Relaxed structures: HgI2 on PdSe2

In the stack, the two sheets are strained by up to about 3% to share a cell.

The stack (Hg9I18Pd10Se20), relaxed in r2SCAN+rVV10:
57
Lattice="12.8984 0 0 0.1798 13.0314 0 0 0 22.584" pbc="T T F"
Se 6.186 0.916 7.02
Se 11.221 1.638 7.041
Se 1.07 3.518 7.033
Se 6.092 4.235 7.036
Se 8.847 6.121 7.03
Se 0.975 6.841 7.03
Se 3.722 8.718 7.036
Se 8.772 9.454 6.992
Se 11.503 11.348 7.015
Se 3.622 12.062 7.033
Pd 5.298 10.421 7.748
Pd 12.896 0.005 7.781
Pd 3.885 1.301 7.787
Pd 7.767 2.605 7.772
Pd 11.663 3.911 7.784
Pd 2.648 5.21 7.785
Pd 6.54 6.508 7.763
Pd 10.428 7.818 7.769
Pd 1.419 9.116 7.765
Pd 9.196 11.725 7.758
Se 6.991 8.793 8.441
Se 9.443 0.973 8.498
Se 1.574 1.707 8.515
Se 4.331 3.577 8.517
Se 9.348 4.304 8.502
Se 12.112 6.19 8.514
Se 4.236 6.906 8.515
Se 12.011 9.523 8.472
Se 1.854 11.393 8.497
Se 6.881 12.111 8.461
I 11.077 0.163 11.946
I 2.516 4.518 11.936
I 6.818 4.517 11.929
I 2.57 8.856 11.937
I 2.477 0.17 11.962
I 6.769 0.189 11.982
I 11.12 4.505 11.955
I 11.161 8.845 11.979
I 6.864 8.861 12.005
Hg 0.304 0.17 13.789
Hg 4.609 0.171 13.807
Hg 8.918 0.172 13.795
Hg 0.374 4.515 13.786
Hg 4.675 4.513 13.778
Hg 8.959 4.517 13.783
Hg 0.44 8.858 13.79
Hg 4.712 8.857 13.802
Hg 9.038 8.854 13.812
I 0.345 2.342 15.593
I 8.944 2.347 15.596
I 4.639 2.353 15.598
I 0.401 6.685 15.594
I 4.693 6.678 15.596
I 8.997 6.674 15.604
I 0.462 11.028 15.596
I 4.754 11.031 15.605
I 9.061 11.035 15.603
